Relaxed structures: I4/mmm SrGa4(101) on R-3m GeSb2Te4(0001)

5 cells of SrGa4(101) on 8 of GeSb2Te4(0001), with [1-3-1] along [1-210]; the film is strained by +3.5% and −4.3% in the plane and +0.1% along its normal. The learned potential PET-MAD placed the film on the substrate, for up to three pairs of terminations. DFT then relaxed up to 6 Å on each side of the interface, with the rest of the substrate held and the rest of the film rigid, and the same atoms of each slab alone.

The strained slab of I4/mmm SrGa4(101) alone (60 Ga and 15 Sr atoms), relaxed in r2SCAN+rVV10:
75
Lattice="8.5197 0 0 0 14.7565 0 0 0 24" pbc="T T F"
Sr 4.17 2.106 6.517
Sr 0.762 5.058 6.517
Sr 5.874 8.009 6.517
Sr 2.466 10.96 6.517
Sr 7.578 13.911 6.517
Ga 7.256 2.481 7.129
Ga 3.848 5.432 7.129
Ga 0.44 8.384 7.129
Ga 5.552 11.335 7.129
Ga 2.144 14.286 7.129
Ga 1.142 1.867 7.789
Ga 6.254 4.819 7.789
Ga 2.846 7.77 7.789
Ga 7.958 10.721 7.789
Ga 4.55 13.673 7.789
Ga 6.075 0.715 8.784
Ga 2.667 3.666 8.784
Ga 7.779 6.617 8.784
Ga 4.371 9.569 8.784
Ga 0.963 12.52 8.784
Ga 0.022 0.182 9.414
Ga 5.133 3.134 9.414
Ga 1.726 6.085 9.414
Ga 6.837 9.036 9.414
Ga 3.429 11.988 9.414
Sr 3.118 0.661 10.385
Sr 8.23 3.612 10.385
Sr 4.822 6.564 10.385
Sr 1.415 9.515 10.385
Sr 6.526 12.466 10.385
Ga 6.21 1.14 11.386
Ga 2.802 4.091 11.386
Ga 7.914 7.043 11.386
Ga 4.506 9.994 11.386
Ga 1.098 12.945 11.386
Ga 0.165 0.619 11.962
Ga 5.277 3.57 11.962
Ga 1.869 6.521 11.962
Ga 6.981 9.473 11.962
Ga 3.573 12.424 11.962
Ga 1.649 2.373 12.873
Ga 6.761 5.324 12.873
Ga 3.353 8.276 12.873
Ga 8.465 11.227 12.873
Ga 5.057 14.178 12.873
Ga 4.094 1.868 13.55
Ga 0.686 4.819 13.55
Ga 5.798 7.771 13.55
Ga 2.39 10.722 13.55
Ga 7.502 13.673 13.55
Sr 7.199 2.314 14.434
Sr 3.791 5.265 14.434
Sr 0.384 8.216 14.434
Sr 5.495 11.168 14.434
Sr 2.087 14.119 14.434
Ga 1.793 2.886 15.443
Ga 6.905 5.837 15.443
Ga 3.497 8.789 15.443
Ga 0.089 11.74 15.443
Ga 5.201 14.691 15.443
Ga 4.233 2.358 16.25
Ga 0.825 5.309 16.25
Ga 5.937 8.26 16.25
Ga 2.529 11.212 16.25
Ga 7.641 14.163 16.25
Ga 0.757 1.12 17.064
Ga 5.869 4.072 17.064
Ga 2.461 7.023 17.064
Ga 7.573 9.974 17.064
Ga 4.165 12.926 17.064
Ga 3.145 0.419 17.49
Ga 8.257 3.371 17.49
Ga 4.849 6.322 17.49
Ga 1.441 9.273 17.49
Ga 6.553 12.225 17.49

The interface (60 Ga, 16 Ge, 32 Sb, 15 Sr and 64 Te atoms), relaxed in r2SCAN+rVV10:
187
Lattice="8.5197 0 0 0 14.7565 0 0 0 51.2" pbc="T T F"
Te 0.002 2.46 6.74
Te 4.262 2.46 6.74
Te 2.132 6.149 6.74
Te 6.392 6.149 6.74
Te 0.002 9.838 6.74
Te 4.262 9.838 6.74
Te 2.132 13.527 6.74
Te 6.392 13.527 6.74
Sb 2.136 1.232 8.439
Sb 6.395 1.232 8.439
Sb 0.006 4.921 8.439
Sb 4.265 4.921 8.439
Sb 2.136 8.61 8.439
Sb 6.395 8.61 8.439
Sb 0.006 12.299 8.439
Sb 4.265 12.299 8.439
Te 0.001 0.002 10.449
Te 4.261 0.002 10.449
Te 2.131 3.692 10.449
Te 6.391 3.692 10.449
Te 0.001 7.381 10.449
Te 4.261 7.381 10.449
Te 2.131 11.07 10.449
Te 6.391 11.07 10.449
Ge 0 2.459 12.106
Ge 4.26 2.459 12.106
Ge 2.13 6.149 12.106
Ge 6.39 6.149 12.106
Ge 0 9.838 12.106
Ge 4.26 9.838 12.106
Ge 2.13 13.527 12.106
Ge 6.39 13.527 12.106
Te 2.13 1.23 13.795
Te 6.39 1.23 13.795
Te 0 4.919 13.795
Te 4.26 4.919 13.795
Te 2.13 8.608 13.795
Te 6.39 8.608 13.795
Te 0 12.297 13.795
Te 4.26 12.297 13.795
Sb 0 0 15.803
Sb 4.26 0 15.803
Sb 2.13 3.689 15.803
Sb 6.39 3.689 15.803
Sb 0 7.378 15.803
Sb 4.26 7.378 15.803
Sb 2.13 11.067 15.803
Sb 6.39 11.067 15.803
Te 0 2.459 17.503
Te 4.26 2.459 17.503
Te 2.13 6.149 17.503
Te 6.39 6.149 17.503
Te 0 9.838 17.503
Te 4.26 9.838 17.503
Te 2.13 13.527 17.503
Te 6.39 13.527 17.503
Te 2.13 1.23 20.458
Te 6.39 1.23 20.458
Te 0 4.919 20.458
Te 4.26 4.919 20.458
Te 2.13 8.608 20.458
Te 6.39 8.608 20.458
Te 0 12.297 20.458
Te 4.26 12.297 20.458
Sb 0 0 22.158
Sb 4.26 0 22.158
Sb 2.13 3.689 22.158
Sb 6.39 3.689 22.158
Sb 0 7.378 22.158
Sb 4.26 7.378 22.158
Sb 2.13 11.067 22.158
Sb 6.39 11.067 22.158
Te 0 2.459 24.167
Te 4.26 2.459 24.167
Te 2.13 6.149 24.167
Te 6.39 6.149 24.167
Te 0 9.838 24.167
Te 4.26 9.838 24.167
Te 2.13 13.527 24.167
Te 6.39 13.527 24.167
Ge 2.13 1.23 25.856
Ge 6.39 1.23 25.856
Ge 0 4.919 25.856
Ge 4.26 4.919 25.856
Ge 2.13 8.608 25.856
Ge 6.39 8.608 25.856
Ge 0 12.297 25.856
Ge 4.26 12.297 25.856
Te 2.124 3.659 27.514
Te 6.388 3.674 27.513
Te 0.006 7.377 27.516
Te 4.263 7.391 27.539
Te 2.115 11.063 27.521
Te 6.389 11.096 27.547
Te 4.235 14.735 27.522
Te 8.507 14.74 27.581
Sb 4.244 2.498 29.483
Sb 2.088 6.15 29.49
Sb 6.45 6.126 29.489
Sb 4.178 9.756 29.474
Sb 0.087 9.898 29.505
Sb 6.399 13.532 29.468
Sb 0.005 2.499 29.591
Sb 2.135 13.526 29.616
Te 4.27 4.927 31.233
Te 2.12 8.544 31.25
Te 6.343 8.606 31.151
Te 2.152 1.252 31.269
Te 6.394 1.264 31.321
Te 0.032 4.953 31.311
Te 0.015 12.229 31.386
Te 4.221 12.284 31.407
Ga 1.021 10.657 33.549
Ga 2.623 4.762 33.623
Ga 7.804 1.754 33.677
Ga 6.177 7.597 33.667
Ga 4.564 13.858 33.675
Ga 1.69 2.482 33.984
Ga 0.048 8.363 34.047
Ga 3.479 11.241 34.033
Ga 5.122 5.354 34.116
Ga 7.002 14.15 34.18
Ga 3.359 0.907 34.928
Ga 6.795 3.74 34.947
Ga 1.68 6.72 34.909
Ga 5.146 9.63 34.939
Ga 0.089 12.561 35.105
Ga 2.526 13.174 35.508
Ga 5.828 1.306 35.598
Ga 0.688 4.309 35.644
Ga 4.098 7.239 35.603
Ga 7.553 10.182 35.608
Sr 0.435 0.737 36.627
Sr 3.798 3.72 36.623
Sr 7.21 6.675 36.626
Sr 2.086 9.597 36.622
Sr 5.536 12.512 36.631
Ga 3.523 0.263 37.537
Ga 1.78 6.143 37.55
Ga 6.897 3.193 37.562
Ga 5.184 9.095 37.566
Ga 0.092 12.013 37.65
Ga 2.565 12.568 38.131
Ga 5.97 0.759 38.164
Ga 0.838 3.71 38.18
Ga 4.247 6.666 38.174
Ga 7.648 9.602 38.177
Ga 2.357 1.977 39.11
Ga 5.765 4.928 39.11
Ga 0.654 7.879 39.11
Ga 4.061 10.831 39.11
Ga 7.469 13.782 39.11
Ga 4.825 2.492 39.681
Ga 8.233 5.443 39.681
Ga 3.121 8.395 39.681
Ga 6.529 11.346 39.681
Ga 1.417 14.297 39.681
Sr 7.949 2.039 40.693
Sr 2.837 4.99 40.693
Sr 6.245 7.941 40.693
Sr 1.133 10.893 40.693
Sr 4.541 13.844 40.693
Ga 2.521 1.609 41.666
Ga 5.929 4.56 41.666
Ga 0.817 7.511 41.666
Ga 4.225 10.463 41.666
Ga 7.633 13.414 41.666
Ga 5.002 2.126 42.278
Ga 8.41 5.077 42.278
Ga 3.298 8.028 42.278
Ga 6.706 10.979 42.278
Ga 1.594 13.931 42.278
Ga 6.512 0.308 43.294
Ga 1.4 3.259 43.294
Ga 4.808 6.21 43.294
Ga 8.216 9.162 43.294
Ga 3.104 12.113 43.294
Ga 0.394 0.917 43.996
Ga 3.802 3.869 43.996
Ga 7.21 6.82 43.996
Ga 2.098 9.771 43.996
Ga 5.506 12.723 43.996
Sr 3.48 0.552 44.563
Sr 6.888 3.504 44.563
Sr 1.776 6.455 44.563
Sr 5.184 9.406 44.563
Sr 0.072 12.357 44.563

The strained slab of I4/mmm SrGa4(101) alone (60 Ga and 15 Sr atoms), relaxed in r2SCAN+rVV10:
75
Lattice="8.5197 0 0 0 14.7565 0 0 0 24" pbc="T T F"
Ga 7.81 1.768 6.531
Ga 2.698 4.72 6.532
Ga 6.106 7.671 6.532
Ga 0.994 10.622 6.532
Ga 4.402 13.573 6.532
Ga 1.697 2.472 6.909
Ga 5.104 5.423 6.909
Ga 8.512 8.374 6.909
Ga 3.401 11.326 6.909
Ga 6.808 14.277 6.909
Ga 3.39 0.826 7.784
Ga 6.798 3.777 7.783
Ga 1.686 6.728 7.784
Ga 5.094 9.68 7.784
Ga 8.502 12.631 7.784
Ga 5.826 1.35 8.535
Ga 0.714 4.301 8.535
Ga 4.122 7.253 8.535
Ga 7.53 10.204 8.535
Ga 2.418 13.155 8.535
Sr 0.4 0.751 9.569
Sr 3.808 3.703 9.569
Sr 7.216 6.654 9.569
Sr 2.104 9.605 9.569
Sr 5.512 12.557 9.569
Ga 3.494 0.267 10.443
Ga 6.901 3.218 10.442
Ga 1.79 6.169 10.443
Ga 5.198 9.12 10.443
Ga 0.086 12.072 10.443
Ga 5.936 0.796 11.107
Ga 0.825 3.748 11.107
Ga 4.232 6.699 11.107
Ga 7.64 9.65 11.107
Ga 2.529 12.601 11.107
Ga 2.33 1.992 12.03
Ga 5.738 4.943 12.03
Ga 0.626 7.894 12.03
Ga 4.034 10.846 12.03
Ga 7.441 13.797 12.03
Ga 4.797 2.507 12.602
Ga 8.205 5.458 12.602
Ga 3.093 8.409 12.602
Ga 6.501 11.361 12.602
Ga 1.389 14.312 12.602
Sr 7.921 2.054 13.614
Sr 2.809 5.005 13.614
Sr 6.217 7.956 13.614
Sr 1.105 10.908 13.614
Sr 4.513 13.859 13.614
Ga 2.493 1.624 14.586
Ga 5.901 4.575 14.586
Ga 0.789 7.527 14.586
Ga 4.197 10.478 14.586
Ga 7.605 13.429 14.586
Ga 4.974 2.14 15.198
Ga 8.382 5.092 15.198
Ga 3.27 8.043 15.198
Ga 6.678 10.994 15.198
Ga 1.566 13.946 15.198
Ga 6.484 0.323 16.215
Ga 1.372 3.274 16.215
Ga 4.78 6.225 16.215
Ga 8.188 9.177 16.215
Ga 3.076 12.128 16.215
Ga 0.366 0.932 16.917
Ga 3.774 3.884 16.917
Ga 7.182 6.835 16.917
Ga 2.07 9.786 16.917
Ga 5.478 12.738 16.917
Sr 3.452 0.567 17.483
Sr 6.86 3.519 17.483
Sr 1.748 6.47 17.483
Sr 5.156 9.421 17.483
Sr 0.044 12.373 17.483

The interface (60 Ga, 16 Ge, 32 Sb, 15 Sr and 64 Te atoms), relaxed in r2SCAN+rVV10:
187
Lattice="8.5197 0 0 0 14.7565 0 0 0 51.2" pbc="T T F"
Te 0.002 2.46 6.599
Te 4.262 2.46 6.599
Te 2.132 6.149 6.599
Te 6.392 6.149 6.599
Te 0.002 9.838 6.599
Te 4.262 9.838 6.599
Te 2.132 13.527 6.599
Te 6.392 13.527 6.599
Sb 2.136 1.232 8.298
Sb 6.395 1.232 8.298
Sb 0.006 4.921 8.298
Sb 4.265 4.921 8.298
Sb 2.136 8.61 8.298
Sb 6.395 8.61 8.298
Sb 0.006 12.299 8.298
Sb 4.265 12.299 8.298
Te 0.001 0.002 10.308
Te 4.261 0.002 10.308
Te 2.131 3.692 10.308
Te 6.391 3.692 10.308
Te 0.001 7.381 10.308
Te 4.261 7.381 10.308
Te 2.131 11.07 10.308
Te 6.391 11.07 10.308
Ge 0 2.459 11.965
Ge 4.26 2.459 11.965
Ge 2.13 6.149 11.965
Ge 6.39 6.149 11.965
Ge 0 9.838 11.965
Ge 4.26 9.838 11.965
Ge 2.13 13.527 11.965
Ge 6.39 13.527 11.965
Te 2.13 1.23 13.654
Te 6.39 1.23 13.654
Te 0 4.919 13.654
Te 4.26 4.919 13.654
Te 2.13 8.608 13.654
Te 6.39 8.608 13.654
Te 0 12.297 13.654
Te 4.26 12.297 13.654
Sb 0 0 15.662
Sb 4.26 0 15.662
Sb 2.13 3.689 15.662
Sb 6.39 3.689 15.662
Sb 0 7.378 15.662
Sb 4.26 7.378 15.662
Sb 2.13 11.067 15.662
Sb 6.39 11.067 15.662
Te 0 2.459 17.362
Te 4.26 2.459 17.362
Te 2.13 6.149 17.362
Te 6.39 6.149 17.362
Te 0 9.838 17.362
Te 4.26 9.838 17.362
Te 2.13 13.527 17.362
Te 6.39 13.527 17.362
Te 2.13 1.23 20.318
Te 6.39 1.23 20.318
Te 0 4.919 20.318
Te 4.26 4.919 20.318
Te 2.13 8.608 20.318
Te 6.39 8.608 20.318
Te 0 12.297 20.318
Te 4.26 12.297 20.318
Sb 0 0 22.018
Sb 4.26 0 22.018
Sb 2.13 3.689 22.018
Sb 6.39 3.689 22.018
Sb 0 7.378 22.018
Sb 4.26 7.378 22.018
Sb 2.13 11.067 22.018
Sb 6.39 11.067 22.018
Te 0 2.459 24.026
Te 4.26 2.459 24.026
Te 2.13 6.149 24.026
Te 6.39 6.149 24.026
Te 0 9.838 24.026
Te 4.26 9.838 24.026
Te 2.13 13.527 24.026
Te 6.39 13.527 24.026
Ge 2.13 1.23 25.715
Ge 6.39 1.23 25.715
Ge 0 4.919 25.715
Ge 4.26 4.919 25.715
Ge 2.13 8.608 25.715
Ge 6.39 8.608 25.715
Ge 0 12.297 25.715
Ge 4.26 12.297 25.715
Te 2.149 3.696 27.364
Te 6.388 3.65 27.376
Te 0.081 7.396 27.378
Te 4.301 7.413 27.353
Te 2.132 11.063 27.406
Te 4.198 14.71 27.355
Te 8.519 14.713 27.366
Te 6.386 11.024 27.458
Sb 6.145 6.159 29.235
Sb 8.488 9.694 29.225
Sb 6.364 13.56 29.332
Sb 0.021 2.528 29.443
Sb 4.142 2.648 29.364
Sb 2.131 13.63 29.389
Sb 4.107 9.895 29.531
Sb 3.489 5.381 30.184
Te 6.391 1.302 31.011
Te 6.365 8.556 30.978
Te 8.385 12.286 31.06
Te 2.141 1.226 31.195
Te 8.443 4.773 31.223
Te 4.281 12.377 31.152
Te 2.081 8.744 31.546
Te 4.681 5.431 32.776
Ga 2.933 10.373 33.501
Ga 1.108 4.368 33.582
Ga 8.092 13.301 33.575
Ga 6.365 7.442 33.688
Ga 6.903 0.731 33.763
Ga 4.384 1.044 33.752
Ga 3.404 3.39 34.028
Ga 1.938 12.637 34.032
Ga 0.191 6.702 34.065
Ga 5.276 9.7 34.095
Sr 1.383 1.078 34.987
Sr 6.517 3.957 35.02
Sr 8.27 10.04 35.043
Sr 4.914 12.893 35.043
Sr 3.092 7.152 35.059
Ga 0.909 4.642 36.211
Ga 2.735 10.432 36.182
Ga 7.874 13.375 36.243
Ga 4.381 1.57 36.323
Ga 6.089 7.554 36.3
Ga 6.903 1.071 36.529
Ga 3.404 4.092 36.583
Ga 0.052 7.106 36.648
Ga 1.839 12.9 36.629
Ga 5.198 10.015 36.685
Ga 8.411 2.748 37.658
Ga 4.989 5.691 37.653
Ga 1.61 8.691 37.711
Ga 6.715 11.65 37.713
Ga 3.284 14.534 37.756
Ga 2.389 2.276 38.155
Ga 7.475 5.256 38.171
Ga 4.089 8.194 38.207
Ga 0.684 11.167 38.19
Ga 5.787 14.138 38.182
Sr 5.44 2.792 39.218
Sr 2.032 5.743 39.218
Sr 7.144 8.694 39.218
Sr 3.736 11.645 39.218
Sr 0.328 14.597 39.218
Ga 3.407 0.32 40.242
Ga 8.519 3.271 40.242
Ga 5.111 6.222 40.242
Ga 1.703 9.174 40.242
Ga 6.815 12.125 40.242
Ga 2.473 2.808 40.773
Ga 7.585 5.759 40.773
Ga 4.177 8.711 40.773
Ga 0.769 11.662 40.773
Ga 5.881 14.613 40.773
Ga 7.437 1.48 41.859
Ga 4.029 4.432 41.859
Ga 0.621 7.383 41.859
Ga 5.733 10.334 41.859
Ga 2.325 13.286 41.859
Ga 1.391 0.947 42.131
Ga 6.502 3.898 42.131
Ga 3.095 6.85 42.131
Ga 8.206 9.801 42.131
Ga 4.798 12.752 42.131
Sr 4.285 1.531 43.391
Sr 0.877 4.482 43.391
Sr 5.989 7.434 43.391
Sr 2.582 10.385 43.391
Sr 7.693 13.336 43.391
Ga 7.176 2.026 44.533
Ga 3.769 4.977 44.533
Ga 0.361 7.928 44.533
Ga 5.473 10.88 44.533
Ga 2.065 13.831 44.533
Ga 1.059 1.378 44.645
Ga 6.171 4.329 44.645
Ga 2.763 7.28 44.645
Ga 7.875 10.232 44.645
Ga 4.467 13.183 44.645

The strained slab of I4/mmm SrGa4(101) alone (60 Ga and 15 Sr atoms), relaxed in r2SCAN+rVV10:
75
Lattice="8.5197 0 0 0 14.7565 0 0 0 24" pbc="T T F"
Ga 4.688 1.221 6.565
Ga 1.278 4.17 6.562
Ga 6.389 7.121 6.563
Ga 2.98 10.07 6.563
Ga 8.092 13.021 6.564
Ga 7.079 0.554 6.709
Ga 3.671 3.509 6.71
Ga 0.263 6.459 6.71
Ga 5.374 9.409 6.71
Ga 1.966 12.359 6.711
Sr 1.48 1.044 7.853
Sr 6.593 3.996 7.853
Sr 3.184 6.945 7.853
Sr 8.295 9.895 7.853
Sr 4.887 12.848 7.853
Ga 4.398 1.597 9.108
Ga 0.991 4.548 9.107
Ga 6.102 7.5 9.107
Ga 2.694 10.451 9.107
Ga 7.805 13.402 9.107
Ga 6.874 1.079 9.35
Ga 3.467 4.03 9.351
Ga 0.059 6.981 9.351
Ga 5.17 9.933 9.351
Ga 1.762 12.884 9.351
Ga 8.442 2.67 10.46
Ga 5.035 5.622 10.46
Ga 1.627 8.573 10.46
Ga 6.738 11.524 10.46
Ga 3.33 14.475 10.46
Ga 2.409 2.214 10.969
Ga 7.521 5.165 10.969
Ga 4.113 8.117 10.969
Ga 0.705 11.068 10.969
Ga 5.817 14.019 10.969
Sr 5.456 2.729 11.985
Sr 2.048 5.681 11.985
Sr 7.16 8.632 11.985
Sr 3.752 11.583 11.985
Sr 0.344 14.535 11.985
Ga 3.423 0.257 13.01
Ga 0.015 3.209 13.01
Ga 5.127 6.16 13.01
Ga 1.719 9.111 13.01
Ga 6.831 12.063 13.01
Ga 2.489 2.746 13.541
Ga 7.601 5.697 13.541
Ga 4.193 8.648 13.541
Ga 0.785 11.6 13.541
Ga 5.897 14.551 13.541
Ga 7.453 1.418 14.627
Ga 4.045 4.37 14.627
Ga 0.637 7.321 14.627
Ga 5.749 10.272 14.627
Ga 2.341 13.223 14.627
Ga 1.407 0.885 14.899
Ga 6.519 3.836 14.899
Ga 3.111 6.787 14.899
Ga 8.223 9.739 14.899
Ga 4.815 12.69 14.899
Sr 4.301 1.469 16.159
Sr 0.894 4.42 16.159
Sr 6.005 7.371 16.159
Sr 2.598 10.323 16.159
Sr 7.709 13.274 16.159
Ga 7.193 1.964 17.301
Ga 3.785 4.915 17.301
Ga 0.377 7.866 17.301
Ga 5.489 10.818 17.301
Ga 2.081 13.769 17.301
Ga 1.075 1.315 17.413
Ga 6.187 4.267 17.413
Ga 2.779 7.218 17.413
Ga 7.891 10.169 17.413
Ga 4.483 13.121 17.413
